Relaxed structures from a DFT study of Sn on Ga's site at the threading screw (c-type) dislocation in GaN (P63mc)

They can include metastable forms and reference structures, such as a clean host or a free molecule. Learned potentials proposed many of the starting structures, and made any amorphous part.

The defect in the dipole's cell (Ga335N336Sn, charge +1), relaxed in r2SCAN:
672
Lattice="17.5781 -19.2567 2.5678 20.6375 19.2567 -2.5087 0 0 10.3674" pbc="T T T"
N 15.38 13.298 -1.389
N 16.967 10.533 -1.339
N 23.313 10.564 -1.305
N 24.896 13.331 -1.294
N 20.14 10.551 -1.244
N 18.548 13.311 -1.189
N 21.723 13.324 -1.162
N 23.293 16.094 -0.993
Ga 13.749 8.693 -0.918
Ga 26.517 8.738 -0.887
N 20.117 16.083 -0.948
Ga 15.347 11.445 -0.8
Ga 15.343 5.946 -0.66
Ga 24.914 5.994 -0.674
Ga 16.941 8.699 -0.684
Ga 23.326 8.73 -0.667
Ga 24.924 11.48 -0.733
Ga 20.134 8.716 -0.599
Ga 18.537 11.455 -0.619
Ga 21.731 11.47 -0.598
Ga 16.937 14.2 -0.573
Ga 18.538 5.962 -0.51
Ga 21.728 5.98 -0.511
Ga 20.13 14.21 -0.461
Ga 23.323 14.222 -0.511
N 4.25 3.241 -0.254
Ga 16.95 3.212 -0.328
Ga 20.137 3.225 -0.277
Ga 23.314 3.247 -0.341
Ga 18.523 16.952 -0.239
Ga 21.709 16.964 -0.226
Ga 12.197 0.461 0.017
Ga 15.383 0.466 -0.011
Ga 18.563 0.47 0.004
Ga 21.729 0.483 0.016
Ga 24.864 0.519 -0.003
N 32.812 3.213 0.013
N 7.497 3.23 0.055
N 9.264 0.388 0.231
Ga 2.637 2.289 0.229
Ga 5.83 2.287 0.349
Ga 23.378 -2.265 0.385
Ga 34.469 2.262 0.39
N 28.249 -3.176 0.492
Ga 13.825 -2.283 0.478
N 9.053 5.949 0.499
N 31.23 5.968 0.48
Ga 26.558 -2.245 0.625
Ga 31.259 2.294 0.701
N 29.578 3.222 0.676
N 10.62 8.702 0.694
N 29.657 8.733 0.737
Ga 24.977 -5.021 0.786
N 8.947 -3.144 0.772
N 10.74 3.213 0.804
N 7.43 -5.923 0.916
Ga 12.244 -5.02 0.905
Ga 10.634 -2.242 0.934
Ga 9.052 2.384 0.869
Ga 7.395 5.03 0.869
Ga 32.878 5.036 0.855
N 28.061 5.972 0.936
N 12.222 5.943 0.969
N 13.793 8.694 1.037
Ga 10.652 -7.765 1.14
Ga 26.566 -7.789 1.08
Ga 8.986 7.776 1.147
N 26.484 8.735 1.068
Ga 28.147 -5.013 1.191
N 31.376 -3.169 1.16
N 15.391 11.437 1.153
N 24.899 11.498 1.221
N 5.814 -3.163 1.312
N 26.489 3.179 1.344
Ga 29.709 5.048 1.327
N 15.371 5.918 1.296
N 24.9 5.958 1.28
N 16.964 8.685 1.269
N 23.312 8.722 1.286
N 18.554 11.46 1.334
Ga 29.739 -7.798 1.447
Ga 9.064 -4.981 1.36
N 13.8 3.135 1.435
Ga 10.583 5.021 1.388
N 18.55 5.932 1.445
N 21.728 5.948 1.443
N 20.138 8.705 1.355
N 21.725 11.48 1.355
N 16.979 14.217 1.381
N 23.309 14.253 1.443
Ga 7.478 -7.765 1.497
N 34.52 -3.173 1.52
Ga 12.163 7.782 1.535
Ga 28.112 7.815 1.548
N 20.139 14.235 1.493
Ga 29.73 -2.219 1.569
N 16.97 3.164 1.628
N 23.328 3.185 1.616
Ga 13.756 10.529 1.646
Ga 31.327 -5.048 1.689
N 7.163 -0.371 1.658
N 28.242 0.368 1.749
N 20.15 3.179 1.678
Ga 26.523 10.572 1.715
N 18.55 16.991 1.714
N 21.715 17.001 1.728
Ga 5.877 -5.029 1.782
N 4.165 -0.39 1.802
Ga 26.522 5.065 1.82
Ga 15.346 7.778 1.838
Ga 24.928 7.816 1.848
Ga 15.372 13.246 1.841
Ga 7.398 -2.252 1.884
N 1.025 -0.41 1.852
N 32.873 -0.379 1.894
N 36.07 -0.413 1.923
N 15.412 0.393 1.945
Ga 28.109 2.303 1.861
Ga 13.75 5.024 1.865
Ga 16.952 10.521 1.891
Ga 23.334 10.561 1.925
Ga 24.931 13.32 1.934
N 12.25 0.288 1.972
N 18.586 0.418 1.959
N 21.77 0.426 1.972
N 24.97 0.416 1.959
Ga 18.544 7.788 1.996
Ga 21.736 7.805 2
Ga 20.142 10.543 1.986
Ga 18.549 13.278 2.039
N 29.523 -0.277 2.074
Ga 12.229 2.217 2.05
Ga 16.947 5.039 2.095
Ga 23.332 5.063 2.085
Ga 21.737 13.3 2.067
N 18.612 -16.023 2.249
Ga 4.252 -2.279 2.184
Ga 32.906 -2.31 2.159
N 2.621 2.352 2.185
Ga 20.141 5.051 2.162
Ga 23.327 16.057 2.234
N 15.398 -16.031 2.305
N 17.016 -2.338 2.275
N 20.208 -2.327 2.26
N 23.412 -2.323 2.344
Ga 8.806 0.343 2.305
Ga 15.378 2.286 2.315
Ga 24.927 2.316 2.288
N 34.449 2.344 2.346
N 5.806 2.38 2.298
Ga 20.136 16.037 2.279
N 13.837 -2.362 2.43
Ga 18.559 2.299 2.396
Ga 21.743 2.309 2.397
N 17.002 -13.29 2.501
N 20.213 -13.284 2.507
N 18.614 -5.071 2.482
N 21.813 -5.063 2.533
N 18.61 -10.549 2.604
N 17.012 -7.813 2.628
N 20.214 -7.807 2.614
N 15.419 -5.081 2.581
N 26.646 -2.342 2.602
Ga 2.607 0.462 2.587
Ga 5.72 0.475 2.58
N 13.794 -13.289 2.655
N 23.427 -13.289 2.688
N 15.405 -10.551 2.683
N 21.817 -10.546 2.681
N 25.011 -5.051 2.741
Ga 13.844 -0.46 2.749
Ga 17.002 -0.454 2.697
Ga 20.176 -0.446 2.702
Ga 23.359 -0.434 2.732
Ga 34.497 0.445 2.687
Ga 31.358 0.537 2.713
Ga 37.665 0.453 2.666
N 31.24 2.417 2.674
Ga 17.022 -16.974 2.801
N 13.813 -7.816 2.793
N 23.415 -7.801 2.754
Ga 26.556 -0.434 2.758
N 8.966 2.269 2.824
N 7.423 5.06 2.823
N 32.85 5.084 2.808
N 25.017 -10.552 2.914
N 12.201 -10.537 2.91
N 12.233 -5.091 2.857
N 10.679 -2.422 2.894
N 26.603 -7.8 3.036
Ga 18.614 -3.202 2.976
Ga 21.799 -3.192 3.014
Ga 4.206 3.213 2.973
Ga 15.423 -14.225 3.126
Ga 18.611 -14.22 3.058
Ga 21.796 -14.22 3.144
N 10.61 -7.77 3.097
N 28.202 -5.065 3.15
Ga 15.443 -3.21 3.064
Ga 10.717 -0.535 3.103
N 9.032 7.765 3.105
Ga 17.019 -11.469 3.235
Ga 20.204 -11.465 3.237
Ga 17.028 -5.96 3.201
Ga 20.208 -5.953 3.18
Ga 24.994 -3.172 3.191
Ga 32.894 3.211 3.224
Ga 15.432 -8.717 3.34
Ga 18.615 -8.712 3.254
Ga 21.798 -8.708 3.321
Ga 23.388 -5.945 3.31
N 9.011 -4.99 3.32
Ga 7.38 3.179 3.267
N 10.628 4.97 3.349
N 29.631 5.047 3.284
Ga 13.832 -11.463 3.388
Ga 23.386 -11.469 3.4
N 29.786 -7.802 3.403
Ga 13.854 -5.972 3.381
Ga 12.302 -3.24 3.361
Ga 24.974 -8.715 3.537
N 7.434 -7.753 3.454
N 29.926 -2.478 3.505
N 12.205 7.75 3.493
N 28.067 7.803 3.504
Ga 12.241 -8.7 3.569
Ga 26.554 -5.958 3.607
N 31.416 -5.092 3.638
N 13.791 10.525 3.602
Ga 10.653 -11.457 3.684
Ga 10.656 -5.93 3.724
N 5.845 -4.979 3.74
Ga 28.183 -3.243 3.716
Ga 8.98 5.923 3.724
Ga 31.294 5.955 3.707
N 26.488 10.568 3.67
N 7.43 -2.171 3.843
N 27.944 2.266 3.809
N 13.796 4.984 3.823
N 26.459 5.05 3.775
N 15.377 7.761 3.793
N 24.895 7.806 3.802
N 16.968 10.531 3.844
N 15.381 13.295 3.794
Ga 9.065 -8.688 3.901
Ga 28.149 -8.72 3.869
Ga 29.604 3.234 3.887
N 18.554 7.778 3.948
Ga 10.572 8.693 3.921
N 20.142 10.549 3.939
N 23.314 10.564 3.879
N 24.897 13.33 3.889
Ga 29.748 -5.979 4.036
Ga 9.081 -3.163 3.976
N 12.242 2.175 3.995
Ga 10.566 3.136 3.997
N 16.966 5.01 4.049
N 23.304 5.041 4.038
N 21.726 7.795 3.953
Ga 29.703 8.728 3.964
N 18.553 13.304 3.993
N 21.725 13.322 4.021
Ga 7.479 -5.927 4.144
N 32.991 -2.286 4.105
N 4.256 -2.232 4.14
N 20.139 5.027 4.115
Ga 29.721 -0.701 4.158
N 24.867 2.285 4.238
Ga 12.153 5.928 4.196
Ga 28.098 5.988 4.165
N 20.122 16.079 4.235
N 23.296 16.093 4.191
N 15.382 2.245 4.268
N 18.557 2.264 4.349
N 21.723 2.275 4.35
Ga 13.749 8.692 4.266
Ga 26.517 8.736 4.297
Ga 31.39 -3.319 4.406
Ga 15.347 11.442 4.384
Ga 5.899 -3.174 4.537
N 2.648 0.502 4.539
N 5.851 0.536 4.513
Ga 15.343 5.946 4.524
Ga 24.913 5.995 4.509
Ga 16.941 8.698 4.499
Ga 23.326 8.73 4.517
Ga 24.925 11.48 4.45
N 34.511 0.485 4.639
N 37.68 0.492 4.62
Ga 26.485 3.268 4.575
Ga 20.134 8.715 4.585
Ga 18.539 11.45 4.565
Ga 21.732 11.469 4.585
Ga 16.944 14.185 4.613
Ga 34.537 -3.248 4.743
N 13.776 -0.51 4.705
N 16.976 -0.492 4.652
N 20.155 -0.484 4.655
N 23.308 -0.479 4.684
N 26.392 -0.479 4.713
N 31.32 0.4 4.695
Ga 13.742 3.197 4.658
Ga 18.538 5.962 4.674
Ga 21.727 5.98 4.672
Ga 20.133 14.207 4.723
Ga 23.325 14.222 4.672
N 17.008 -16.917 4.758
Ga 23.313 3.247 4.842
N 18.6 -3.227 4.931
Ga 7.509 -0.402 4.897
Ga 27.986 0.526 4.914
N 4.251 3.241 4.93
Ga 16.95 3.211 4.855
Ga 20.137 3.225 4.906
Ga 18.53 16.945 4.944
N 18.606 -14.174 5.012
N 15.393 -3.233 5.02
N 21.804 -3.223 4.971
Ga 32.93 -0.529 5.04
Ga 4.263 -0.449 5.036
Ga 21.712 16.962 4.958
N 15.406 -14.18 5.081
N 21.803 -14.166 5.097
N 20.213 -5.964 5.135
Ga 1.066 -0.463 5.08
Ga 36.103 -0.48 5.145
N 10.465 -0.406 5.083
N 17.007 -11.442 5.189
N 20.21 -11.437 5.19
N 18.611 -8.703 5.207
N 17.007 -5.967 5.155
N 25.015 -3.218 5.152
Ga 12.197 0.461 5.2
Ga 15.382 0.466 5.173
Ga 18.563 0.47 5.187
Ga 21.729 0.483 5.198
Ga 24.865 0.516 5.177
N 7.497 3.23 5.239
N 32.841 3.237 5.185
N 13.806 -11.44 5.342
N 15.406 -8.704 5.294
N 21.816 -8.704 5.275
N 13.797 -5.962 5.337
N 23.42 -5.964 5.267
N 12.167 -3.206 5.324
N 23.412 -11.449 5.354
N 9.265 0.388 5.415
Ga 2.639 2.289 5.413
Ga 15.428 -16.057 5.533
Ga 18.609 -16.048 5.477
N 12.2 -8.7 5.525
N 25.016 -8.72 5.493
Ga 17.006 -2.284 5.505
Ga 20.191 -2.28 5.488
Ga 5.831 2.287 5.533
N 10.609 -11.46 5.641
N 26.616 -5.964 5.566
Ga 23.376 -2.265 5.568
Ga 34.477 2.259 5.569
Ga 17.018 -13.299 5.73
Ga 20.198 -13.294 5.737
N 10.591 -5.933 5.683
Ga 18.611 -5.035 5.712
N 28.233 -3.19 5.676
Ga 13.825 -2.283 5.662
N 9.053 5.949 5.683
N 31.233 5.967 5.667
Ga 18.611 -10.543 5.834
N 28.198 -8.73 5.826
Ga 20.205 -7.787 5.844
Ga 15.427 -5.037 5.812
Ga 21.796 -5.031 5.762
Ga 26.55 -2.243 5.807
Ga 31.275 2.329 5.788
N 29.575 3.219 5.834
Ga 13.84 -13.293 5.881
Ga 23.379 -13.302 5.914
Ga 15.428 -10.542 5.912
Ga 21.795 -10.543 5.91
N 9.021 -8.696 5.857
Ga 17.021 -7.789 5.858
N 10.62 8.702 5.878
N 29.657 8.733 5.921
Ga 13.835 -7.788 6.023
Ga 23.39 -7.788 5.983
N 29.789 -5.96 5.993
Ga 24.975 -5.023 5.969
N 8.948 -3.144 5.956
N 10.74 3.213 5.988
Ga 32.886 5.044 6.041
Ga 24.979 -10.557 6.142
Ga 12.241 -10.538 6.137
N 7.431 -5.923 6.1
Ga 12.244 -5.02 6.089
Ga 10.634 -2.242 6.118
Ga 9.052 2.384 6.053
Ga 7.395 5.031 6.053
N 28.062 5.97 6.12
N 12.222 5.943 6.153
N 13.793 8.694 6.221
Ga 10.651 -7.765 6.323
Ga 26.564 -7.793 6.264
N 31.369 -3.174 6.341
Ga 8.986 7.776 6.331
N 26.484 8.735 6.252
N 15.392 11.436 6.337
Ga 28.14 -5.025 6.374
N 24.899 11.498 6.405
Ga 9.064 -4.981 6.543
N 5.815 -3.163 6.495
N 26.487 3.181 6.532
Ga 29.709 5.039 6.503
N 15.371 5.919 6.48
N 24.9 5.959 6.464
N 16.964 8.685 6.453
N 20.137 8.706 6.539
N 23.312 8.723 6.47
N 18.554 11.462 6.518
N 21.725 11.48 6.539
Ga 29.738 -7.801 6.63
N 13.8 3.136 6.619
Ga 10.583 5.022 6.572
N 18.55 5.932 6.628
N 21.727 5.949 6.626
N 16.977 14.22 6.567
N 23.309 14.253 6.627
Ga 7.478 -7.766 6.68
N 34.536 -3.195 6.701
Ga 29.69 -2.267 6.725
Ga 12.163 7.782 6.719
Ga 28.113 7.814 6.73
N 20.138 14.235 6.676
N 7.164 -0.371 6.842
N 16.97 3.165 6.812
N 23.325 3.187 6.799
Ga 13.757 10.529 6.83
Ga 31.325 -5.057 6.87
N 28.178 0.368 6.904
N 20.149 3.18 6.862
Ga 26.523 10.572 6.898
N 18.548 16.991 6.898
N 21.714 17.002 6.912
Ga 5.878 -5.029 6.965
N 1.032 -0.412 7.035
N 4.168 -0.391 6.986
N 32.976 -0.443 7.016
Ga 28.109 2.31 7.034
Ga 13.75 5.024 7.049
Ga 26.522 5.067 7.004
Ga 15.346 7.778 7.022
Ga 24.928 7.817 7.032
Ga 15.373 13.245 7.026
Ga 7.399 -2.252 7.068
N 36.089 -0.42 7.105
N 15.412 0.394 7.129
N 18.585 0.418 7.143
N 24.955 0.419 7.14
Ga 16.952 10.521 7.075
Ga 23.334 10.562 7.109
Ga 24.93 13.321 7.118
N 12.25 0.289 7.156
N 21.765 0.427 7.155
Ga 12.229 2.218 7.234
Ga 18.544 7.788 7.179
Ga 21.736 7.806 7.184
Ga 20.141 10.544 7.17
Ga 18.547 13.281 7.225
Ga 32.924 -2.359 7.336
N 29.379 -0.355 7.275
Ga 16.947 5.039 7.279
Ga 20.141 5.051 7.346
Ga 23.331 5.064 7.269
Ga 21.737 13.301 7.251
N 18.614 -16.022 7.432
Ga 4.253 -2.279 7.368
N 20.208 -2.326 7.444
N 2.622 2.351 7.369
Ga 23.326 16.057 7.418
N 15.404 -16.029 7.491
N 17.016 -2.338 7.459
N 23.411 -2.322 7.528
Ga 8.806 0.343 7.489
Ga 15.378 2.286 7.498
Ga 24.922 2.318 7.469
N 34.448 2.331 7.533
N 5.807 2.381 7.482
Ga 20.134 16.038 7.464
N 13.836 -2.362 7.614
Ga 18.558 2.299 7.579
Ga 21.741 2.31 7.58
N 17.005 -13.288 7.685
N 20.214 -13.284 7.691
N 18.614 -5.071 7.666
N 21.813 -5.063 7.717
N 13.799 -13.283 7.838
N 18.61 -10.548 7.787
N 17.013 -7.812 7.811
N 20.214 -7.807 7.798
N 15.419 -5.081 7.765
N 26.642 -2.334 7.786
Ga 2.611 0.462 7.771
Ga 5.721 0.475 7.764
Sn 31.3 0.462 7.803
N 31.238 2.481 7.815
N 23.427 -13.289 7.872
N 15.407 -10.549 7.866
N 21.817 -10.546 7.865
N 23.415 -7.801 7.938
N 25.011 -5.05 7.925
Ga 13.844 -0.46 7.933
Ga 17.001 -0.454 7.881
Ga 20.174 -0.446 7.886
Ga 23.351 -0.433 7.916
Ga 26.529 -0.427 7.944
Ga 34.538 0.436 7.886
Ga 37.677 0.451 7.851
Ga 17.026 -16.974 7.984
N 13.813 -7.815 7.977
N 12.232 -5.091 8.041
N 8.966 2.27 8.008
N 7.424 5.06 8.006
N 32.855 5.084 7.996
N 25.018 -10.551 8.098
N 12.201 -10.536 8.094
N 10.679 -2.422 8.078
Ga 18.613 -14.22 8.241
N 26.603 -7.799 8.22
Ga 15.443 -3.21 8.248
Ga 18.613 -3.202 8.16
Ga 21.798 -3.192 8.198
Ga 4.207 3.214 8.156
Ga 15.426 -14.223 8.308
Ga 21.797 -14.22 8.327
N 10.61 -7.77 8.28
N 28.202 -5.065 8.333
Ga 10.717 -0.535 8.287
N 9.033 7.766 8.289
Ga 17.02 -11.468 8.419
Ga 20.205 -11.465 8.421
Ga 18.615 -8.712 8.438
Ga 17.028 -5.96 8.385
Ga 20.208 -5.952 8.364
Ga 24.993 -3.171 8.374
Ga 32.905 3.217 8.423
Ga 15.433 -8.716 8.523
Ga 21.798 -8.708 8.505
Ga 23.389 -5.945 8.494
N 9.01 -4.99 8.504
Ga 12.302 -3.24 8.544
Ga 7.38 3.179 8.451
N 10.628 4.97 8.533
N 29.63 5.05 8.465
Ga 13.834 -11.459 8.571
Ga 23.386 -11.469 8.583
N 7.434 -7.753 8.637
N 29.786 -7.802 8.587
Ga 13.854 -5.972 8.565
Ga 24.974 -8.714 8.721
N 29.941 -2.483 8.675
N 12.205 7.751 8.677
N 28.067 7.805 8.687
Ga 12.241 -8.699 8.753
Ga 26.553 -5.957 8.793
N 31.417 -5.095 8.82
N 13.791 10.526 8.786
Ga 10.653 -11.457 8.867
Ga 10.656 -5.93 8.907
N 5.845 -4.979 8.923
Ga 28.182 -3.245 8.901
Ga 8.98 5.924 8.907
Ga 31.294 5.958 8.89
N 26.487 10.569 8.854
N 7.429 -2.171 9.027
N 27.963 2.259 8.992
N 13.796 4.984 9.007
N 26.462 5.046 8.959
N 15.377 7.762 8.977
N 24.896 7.805 8.986
Ga 9.064 -8.689 9.084
Ga 28.149 -8.719 9.053
Ga 29.59 3.261 9.112
N 18.554 7.778 9.132
N 21.725 7.795 9.137
Ga 10.573 8.695 9.105
Ga 29.703 8.729 9.148
Ga 29.749 -5.979 9.222
Ga 9.081 -3.163 9.16
N 12.242 2.175 9.179
Ga 10.566 3.136 9.181
N 16.967 5.011 9.233
N 23.304 5.041 9.222
Ga 7.479 -5.927 9.327
N 32.986 -2.274 9.287
N 4.255 -2.232 9.324
N 20.139 5.027 9.298
Ga 28.096 5.994 9.35
N 24.869 2.285 9.42
Ga 12.154 5.928 9.38
Ga 29.683 -0.79 9.49
N 15.382 2.245 9.452
N 18.557 2.264 9.533
N 21.725 2.275 9.533
Ga 31.398 -3.325 9.594
Ga 5.898 -3.174 9.72
N 2.646 0.502 9.723
N 5.849 0.536 9.696
N 16.976 -0.492 9.835
N 20.156 -0.483 9.839
N 34.493 0.476 9.835
N 37.674 0.491 9.804
Ga 13.742 3.198 9.841
Ga 26.488 3.264 9.757
N 17.01 -16.919 9.942
Ga 34.531 -3.24 9.931
N 13.776 -0.51 9.889
N 23.31 -0.479 9.868
N 26.398 -0.467 9.9
N 31.292 0.371 9.885
N 18.6 -3.227 10.115
Ga 7.508 -0.402 10.081
Ga 27.982 0.542 10.128
N 18.606 -14.175 10.195
N 15.393 -3.233 10.204
N 21.806 -3.223 10.155
Ga 4.262 -0.449 10.22
N 15.407 -14.182 10.264
N 21.803 -14.166 10.281
N 17.007 -5.967 10.339
N 20.214 -5.964 10.318
N 25.019 -3.215 10.336
Ga 1.064 -0.463 10.265
Ga 32.915 -0.524 10.296
Ga 36.099 -0.482 10.335
N 10.465 -0.406 10.267
N 17.007 -11.442 10.373
N 20.21 -11.437 10.374
N 18.611 -8.703 10.391
N 13.807 -11.439 10.526
N 23.413 -11.448 10.537
N 15.406 -8.703 10.477
N 21.817 -8.703 10.459
N 13.797 -5.962 10.521
N 23.422 -5.962 10.451
N 12.167 -3.206 10.508
Ga 15.431 -16.057 10.716
Ga 18.61 -16.048 10.661
N 12.2 -8.699 10.709
N 25.017 -8.718 10.677
Ga 17.006 -2.284 10.688
Ga 20.192 -2.28 10.672
N 10.609 -11.459 10.824
N 26.62 -5.958 10.751
Ga 17.018 -13.3 10.914
Ga 20.199 -13.294 10.92
N 10.591 -5.933 10.867
Ga 18.611 -5.035 10.896
Ga 21.797 -5.03 10.946
Ga 18.611 -10.543 11.018
N 9.021 -8.696 11.04
N 28.199 -8.729 11.01
Ga 17.021 -7.789 11.042
Ga 20.206 -7.787 11.028
Ga 15.427 -5.037 10.995
Ga 13.844 -13.291 11.067
Ga 23.38 -13.302 11.098
Ga 15.429 -10.542 11.096
Ga 21.795 -10.542 11.094
Ga 13.835 -7.787 11.207
Ga 23.391 -7.787 11.167
N 29.792 -5.957 11.178
Ga 24.98 -10.556 11.326
Ga 12.242 -10.538 11.321
